Relaxed structures from a DFT study of P2 adsorbed on Si-terminated Mo3Si(110)

They can include metastable forms and reference structures, such as a clean host or a free molecule. Learned potentials proposed many of the starting structures, and made any amorphous part.

A slab (Mo48P2Si24), relaxed in rev-vdW-DF2 with the first 32 atoms held:
74
Lattice="11.9807 0 0 -3.9936 11.2955 0 0 0 20" pbc="T T F"
Si 5.99 0 6
Si 9.984 1.412 6
Si 1.997 2.824 6
Si 5.99 4.236 6
Si -1.997 5.648 6
Si 1.997 7.06 6
Si 5.99 8.472 6
Si -1.997 9.884 6
Mo 0.499 0.706 6.865
Mo 3.494 0.706 6.865
Mo -0.499 3.53 6.865
Mo 8.486 3.53 6.865
Mo 4.493 6.354 6.865
Mo 7.488 6.354 6.865
Mo 0.499 9.178 6.865
Mo 3.494 9.178 6.865
Mo 7.987 0.706 7.729
Mo 5.99 2.118 7.729
Mo 3.994 3.53 7.729
Mo 1.997 4.942 7.729
Mo 0 6.354 7.729
Mo -1.997 7.766 7.729
Mo 7.987 9.178 7.729
Mo 5.99 10.589 7.729
Mo 1.498 2.118 8.594
Mo 10.483 2.118 8.594
Mo 6.489 4.942 8.594
Mo 9.485 4.942 8.594
Mo 2.496 7.766 8.594
Mo 5.491 7.766 8.594
Mo -1.498 10.589 8.594
Mo 1.498 10.589 8.594
Si 0.005 0.008 9.425
Si 3.991 1.403 9.431
Si 8.004 2.835 9.442
Si -0.008 4.23 9.431
Si 3.998 5.654 9.415
Si 7.982 7.062 9.438
Si 0.004 8.491 9.441
Si 3.998 9.88 9.438
Mo 9.439 0.624 10.348
Mo 6.566 0.776 10.317
Mo 5.434 3.437 10.323
Mo 2.559 3.619 10.316
Mo 1.429 6.269 10.323
Mo -1.458 6.449 10.317
Mo -2.558 9.107 10.348
Mo 6.546 9.258 10.322
Mo 2.013 0.724 11.142
Mo 0.011 2.138 11.143
Mo 5.978 6.329 11.134
Mo 3.975 7.746 11.133
Mo 9.999 3.566 11.157
Mo 7.987 4.947 11.169
Mo 2.002 9.179 11.169
Mo 0.03 10.616 11.157
Mo 4.458 2.051 12.114
Mo 7.54 2.199 12.091
Mo 0.448 4.887 12.114
Mo 3.54 5.006 12.106
Mo -0.439 7.842 12.09
Mo 7.588 10.73 12.106
Mo 8.374 7.706 12.171
Mo 4.474 10.464 12.17
Si 6.069 0.069 12.702
Si 9.968 1.45 12.726
Si 2.046 2.893 12.685
Si 5.944 4.173 12.695
Si -1.958 5.746 12.702
Si 1.953 6.995 12.695
Si 5.971 8.445 12.673
Si -1.953 9.882 12.725
P 8.315 9.248 14.104
P 5.949 10.913 14.102

A slab (Mo48P2Si24), relaxed in rev-vdW-DF2 with the first 32 atoms held:
74
Lattice="11.9807 0 0 -3.9936 11.2955 0 0 0 20" pbc="T T F"
Si 5.99 0 6
Si 9.984 1.412 6
Si 1.997 2.824 6
Si 5.99 4.236 6
Si -1.997 5.648 6
Si 1.997 7.06 6
Si 5.99 8.472 6
Si -1.997 9.884 6
Mo 0.499 0.706 6.865
Mo 3.494 0.706 6.865
Mo -0.499 3.53 6.865
Mo 8.486 3.53 6.865
Mo 4.493 6.354 6.865
Mo 7.488 6.354 6.865
Mo 0.499 9.178 6.865
Mo 3.494 9.178 6.865
Mo 7.987 0.706 7.729
Mo 5.99 2.118 7.729
Mo 3.994 3.53 7.729
Mo 1.997 4.942 7.729
Mo 0 6.354 7.729
Mo -1.997 7.766 7.729
Mo 7.987 9.178 7.729
Mo 5.99 10.589 7.729
Mo 1.498 2.118 8.594
Mo 10.483 2.118 8.594
Mo 6.489 4.942 8.594
Mo 9.485 4.942 8.594
Mo 2.496 7.766 8.594
Mo 5.491 7.766 8.594
Mo -1.498 10.589 8.594
Mo 1.498 10.589 8.594
Si 0.015 0.008 9.446
Si 3.981 1.401 9.438
Si 8 2.835 9.438
Si -0.015 4.228 9.446
Si 4.005 5.657 9.434
Si 7.978 7.047 9.441
Si 0.009 8.484 9.441
Si 3.982 9.874 9.434
Mo 9.427 0.621 10.346
Mo 6.542 0.786 10.308
Mo 5.439 3.449 10.308
Mo 2.554 3.615 10.346
Mo 1.455 6.28 10.301
Mo -1.43 6.429 10.317
Mo -2.563 9.102 10.317
Mo 6.532 9.251 10.301
Mo 0 2.118 11.105
Mo 2.013 0.701 11.162
Mo 9.968 3.535 11.162
Mo 7.974 4.932 11.157
Mo 5.988 6.358 11.158
Mo 3.994 7.766 11.159
Mo 2 9.173 11.158
Mo 0.014 10.599 11.157
Mo 4.481 2.069 12.096
Mo 7.499 2.167 12.096
Mo 0.419 4.886 12.125
Mo 3.573 5.038 12.094
Mo 8.426 7.705 12.097
Mo -0.439 7.827 12.097
Mo 4.414 10.494 12.094
Mo 7.567 10.645 12.125
Si 6.03 0.06 12.691
Si 5.95 4.176 12.691
Si -1.99 5.761 12.682
Si 1.949 6.983 12.689
Si 6.038 8.549 12.689
Si -2.004 9.771 12.682
Si 9.824 1.307 12.779
Si 2.156 2.929 12.779
P 0.683 1.177 13.446
P -0.683 3.058 13.446

A slab (Mo48P2Si24), relaxed in rev-vdW-DF2 with the first 32 atoms held:
74
Lattice="11.9807 0 0 -3.9936 11.2955 0 0 0 20" pbc="T T F"
Si 5.99 0 6
Si 9.984 1.412 6
Si 1.997 2.824 6
Si 5.99 4.236 6
Si -1.997 5.648 6
Si 1.997 7.06 6
Si 5.99 8.472 6
Si -1.997 9.884 6
Mo 0.499 0.706 6.865
Mo 3.494 0.706 6.865
Mo -0.499 3.53 6.865
Mo 8.486 3.53 6.865
Mo 4.493 6.354 6.865
Mo 7.488 6.354 6.865
Mo 0.499 9.178 6.865
Mo 3.494 9.178 6.865
Mo 7.987 0.706 7.729
Mo 5.99 2.118 7.729
Mo 3.994 3.53 7.729
Mo 1.997 4.942 7.729
Mo 0 6.354 7.729
Mo -1.997 7.766 7.729
Mo 7.987 9.178 7.729
Mo 5.99 10.589 7.729
Mo 1.498 2.118 8.594
Mo 10.483 2.118 8.594
Mo 6.489 4.942 8.594
Mo 9.485 4.942 8.594
Mo 2.496 7.766 8.594
Mo 5.491 7.766 8.594
Mo -1.498 10.589 8.594
Mo 1.498 10.589 8.594
Si 0.004 0.02 9.441
Si 3.998 1.408 9.438
Si 7.993 2.832 9.425
Si -0.003 4.226 9.431
Si 4.011 5.658 9.441
Si 7.98 7.054 9.431
Si 0.004 8.477 9.415
Si 3.989 9.886 9.438
Mo 9.423 0.635 10.348
Mo 6.546 0.785 10.323
Mo 5.445 3.447 10.349
Mo 2.573 3.6 10.317
Mo 1.441 6.26 10.323
Mo -1.434 6.443 10.316
Mo -2.565 9.092 10.323
Mo 6.53 9.273 10.317
Mo 10.001 3.547 11.143
Mo 7.999 4.963 11.143
Mo 1.985 9.153 11.133
Mo -0.018 10.569 11.133
Mo 2.003 0.707 11.168
Mo 0.03 2.144 11.157
Mo 6.006 6.39 11.157
Mo 3.994 7.771 11.169
Mo 7.588 2.258 12.105
Mo 0.465 4.875 12.115
Mo 3.546 5.022 12.091
Mo 8.435 7.71 12.114
Mo -0.454 7.828 12.107
Mo 7.548 10.665 12.091
Mo 4.475 1.992 12.171
Mo 4.382 10.53 12.17
Si 10.029 1.41 12.724
Si 2.076 2.891 12.702
Si 5.975 4.277 12.724
Si -1.946 5.717 12.685
Si 1.95 6.996 12.694
Si 6.029 8.569 12.702
Si -2.04 9.818 12.694
Si 1.978 11.267 12.674
P 8.309 0.781 14.102
P 5.954 2.447 14.103
